Relaxed structures: Fm-3m Rb2O(110) on I-42d CuGaSe2(110)

3 cells of Rb2O(110) on 2 of CuGaSe2(110), with [1-1-2] along [1-10]; the film is strained by −3.7% and −4.9% in the plane and +4.5% along its normal. The learned potential PET-MAD placed the film on the substrate, for up to three pairs of terminations. DFT then relaxed up to 6 Å on each side of the interface, with the rest of the substrate held and the rest of the film rigid, and the same atoms of each slab alone.

The interface (24 Cu, 24 Ga, 24 O, 48 Rb and 48 Se atoms), relaxed in r2SCAN+rVV10:
168
Lattice="4.6083 6.4309 0 -8.9742 6.4309 0 0 0 56" pbc="T T F"
Se -3.401 2.473 6.728
Se -5.584 8.904 6.728
Se -7.938 5.701 7.069
Se -1.146 5.7 7.069
Ga -5.898 6.819 7.648
Ga 0.893 6.819 7.648
Cu -1.494 3.41 7.673
Cu -3.676 9.841 7.673
Cu -6.474 9.459 8.87
Cu 0.317 9.459 8.87
Se 0.098 2.423 9.082
Se -4.485 5.522 9.078
Se 2.306 5.522 9.078
Ga -2.25 6.434 9.067
Ga 4.541 6.435 9.067
Se -2.085 8.853 9.082
Ga -1.067 3.226 11.038
Cu -5.586 6.423 11.023
Cu 1.205 6.423 11.023
Se -5.537 8.832 11.013
Se 1.254 8.832 11.013
Ga -3.25 9.657 11.038
Se -7.863 5.647 11.057
Se -1.071 5.647 11.057
Cu 0 0 13.016
Se 0.021 2.399 13.031
Ga -4.487 3.215 13.016
Ga 2.304 3.215 13.016
Se -4.448 5.639 13.001
Se 2.343 5.639 13.001
Cu -2.183 6.431 13.016
Se -2.161 8.83 13.031
Se -3.356 2.424 15.009
Cu -1.091 3.215 14.994
Se -1.07 5.615 14.979
Ga -5.579 6.431 14.994
Ga 1.213 6.431 14.994
Se -5.539 8.855 15.009
Cu -3.274 9.646 14.994
Se -3.253 12.045 14.979
Ga 0 0 16.972
Se 0.039 2.424 16.957
Cu -4.487 3.215 16.972
Cu 2.304 3.215 16.972
Se -4.466 5.615 16.987
Se 2.326 5.615 16.987
Ga -2.183 6.431 16.972
Se -2.144 8.855 16.957
Ga -1.091 3.215 18.95
Cu -5.579 6.431 18.95
Cu 1.213 6.431 18.95
Se -5.557 8.83 18.935
Se 1.234 8.83 18.935
Ga -3.274 9.646 18.95
Se -7.843 5.639 18.965
Se -1.052 5.639 18.965
Cu 0 0 20.928
Se 0.021 2.399 20.943
Ga -4.487 3.215 20.928
Ga 2.304 3.215 20.928
Se -4.448 5.639 20.912
Se 2.343 5.639 20.912
Cu -2.183 6.431 20.928
Se -2.161 8.83 20.943
Se -3.356 2.424 22.921
Cu -1.091 3.215 22.906
Se -1.07 5.615 22.89
Ga -5.579 6.431 22.906
Ga 1.213 6.431 22.906
Se -5.539 8.855 22.921
Cu -3.274 9.646 22.906
Se -3.253 12.045 22.89
Ga -2.191 6.486 24.836
Ga 0.014 0.019 24.866
Se 0.047 2.435 24.852
Se -4.445 5.61 24.894
Se 2.371 5.563 24.877
Se -2.197 8.897 24.877
Cu 0.081 9.642 24.883
Cu -6.633 9.581 24.976
Se -0.947 5.647 26.748
Ga -1.198 3.221 26.78
Se -7.716 5.66 26.811
Se 1.174 8.77 26.839
Cu 1.435 6.391 26.917
Ga -3.403 9.658 26.868
Cu -5.334 6.417 26.979
Se -5.655 8.804 27.049
Cu -2.736 6.594 27.975
Cu -0.397 0.309 28.061
Se -2.227 8.816 28.789
Se -0.188 2.563 28.855
Se -4.467 5.461 28.99
Se 2.402 5.61 28.96
Ga 0.213 9.476 28.989
Ga 2.183 3.263 29.17
Rb -0.461 6.182 30.135
Rb -7.229 6.402 30.529
O 0.623 8.717 30.571
O -6.632 9.108 30.841
Rb -4.358 8.007 31.397
Rb 2.945 7.492 31.456
Rb -3.029 4.622 31.82
Rb -1.633 9.853 31.943
O -5.342 5.776 32.429
Rb 0.664 3.058 33.28
O -0.464 0.657 34.057
Rb -5.384 10.79 34.132
O -1.454 4.921 34.196
Rb -0.769 7.501 34.22
O -2.976 9.225 34.31
Rb -7.03 5.606 34.383
Rb -3.864 6.586 34.446
Rb -2.404 2.41 34.452
O 2.252 3.944 36.753
Rb -3.008 4.484 36.752
Rb -0.005 5.553 36.751
O -5.267 6.087 36.753
Rb 3.055 6.627 36.752
Rb -7.524 7.697 36.751
O 0.797 8.231 36.753
Rb -4.464 8.771 36.752
Rb -1.46 9.841 36.751
O -0.052 0.728 39.23
Rb -2.309 2.338 39.228
Rb 0.751 3.412 39.228
O -1.507 5.015 39.23
Rb -6.768 5.555 39.228
Rb -3.764 6.625 39.228
Rb -0.704 7.699 39.228
O -2.963 9.303 39.23
Rb -5.219 10.912 39.228
O 2.252 3.944 41.706
Rb -3.008 4.484 41.705
Rb -0.005 5.553 41.705
O -5.267 6.087 41.706
Rb 3.055 6.627 41.705
Rb -7.524 7.697 41.705
O 0.797 8.231 41.706
Rb -4.464 8.771 41.705
Rb -1.46 9.841 41.705
O -0.052 0.728 44.183
Rb -2.309 2.338 44.182
Rb 0.751 3.412 44.182
O -1.507 5.015 44.183
Rb -6.768 5.555 44.182
Rb -3.764 6.625 44.182
Rb -0.704 7.699 44.182
O -2.963 9.303 44.183
Rb -5.219 10.912 44.182
Rb -3.019 4.474 46.659
Rb -0.001 5.554 46.659
Rb 3.044 6.618 46.659
Rb -7.52 7.697 46.659
Rb -4.475 8.762 46.659
Rb -1.457 9.841 46.659
O 2.245 3.942 46.847
O -5.274 6.086 46.847
O 0.79 8.229 46.847
O -0.054 0.724 48.885
O -1.509 5.011 48.885
O -2.964 9.299 48.885
Rb -2.254 2.356 49.26
Rb 0.708 3.385 49.255
Rb -6.81 5.528 49.255
Rb -3.71 6.643 49.26
Rb -0.747 7.672 49.255
Rb -5.165 10.93 49.26

The strained slab of Fm-3m Rb2O(110) alone (24 O and 48 Rb atoms), relaxed in r2SCAN+rVV10:
72
Lattice="4.6083 6.4309 0 -8.9742 6.4309 0 0 0 30.72" pbc="T T F"
Rb -3.03 4.451 6.608
Rb 0.055 5.575 6.604
Rb 3.032 6.595 6.609
Rb -7.463 7.717 6.603
Rb -4.487 8.741 6.606
Rb -1.399 9.862 6.602
O 2.271 3.94 6.935
O -5.249 6.084 6.934
O 0.815 8.228 6.936
O -0.039 0.725 9.007
O -1.493 5.013 9.006
O -2.949 9.3 9.007
Rb -2.288 2.335 9.182
Rb 0.755 3.401 9.178
Rb -6.763 5.545 9.179
Rb -3.743 6.623 9.179
Rb -0.7 7.69 9.18
Rb -5.199 10.91 9.183
O 2.261 3.937 11.648
Rb -3 4.478 11.647
Rb 0.004 5.547 11.646
O -5.258 6.081 11.648
Rb 3.064 6.621 11.647
Rb -7.515 7.691 11.646
O 0.805 8.225 11.648
Rb -4.455 8.765 11.647
Rb -1.452 9.834 11.646
O -0.043 0.722 14.125
Rb -2.3 2.332 14.123
Rb 0.76 3.406 14.123
O -1.499 5.009 14.125
Rb -6.759 5.549 14.123
Rb -3.756 6.619 14.123
Rb -0.696 7.693 14.123
O -2.954 9.296 14.125
Rb -5.211 10.906 14.123
O 2.261 3.937 16.602
Rb -3 4.478 16.6
Rb 0.004 5.547 16.6
O -5.258 6.081 16.602
Rb 3.064 6.621 16.6
Rb -7.515 7.691 16.6
O 0.805 8.225 16.602
Rb -4.455 8.765 16.6
Rb -1.452 9.834 16.6
O -0.043 0.722 19.078
Rb -2.3 2.332 19.077
Rb 0.76 3.406 19.077
O -1.499 5.009 19.078
Rb -6.759 5.549 19.077
Rb -3.756 6.619 19.077
Rb -0.696 7.693 19.077
O -2.954 9.296 19.078
Rb -5.211 10.906 19.077
Rb -3.011 4.468 21.554
Rb 0.007 5.548 21.554
Rb 3.053 6.612 21.554
Rb -7.512 7.691 21.554
Rb -4.466 8.756 21.554
Rb -1.448 9.835 21.554
O 2.254 3.936 21.742
O -5.265 6.08 21.742
O 0.799 8.223 21.742
O -0.045 0.718 23.78
O -1.501 5.005 23.78
O -2.956 9.293 23.78
Rb -2.246 2.35 24.156
Rb 0.717 3.378 24.151
Rb -6.802 5.522 24.151
Rb -3.701 6.637 24.156
Rb -0.738 7.666 24.151
Rb -5.156 10.924 24.156
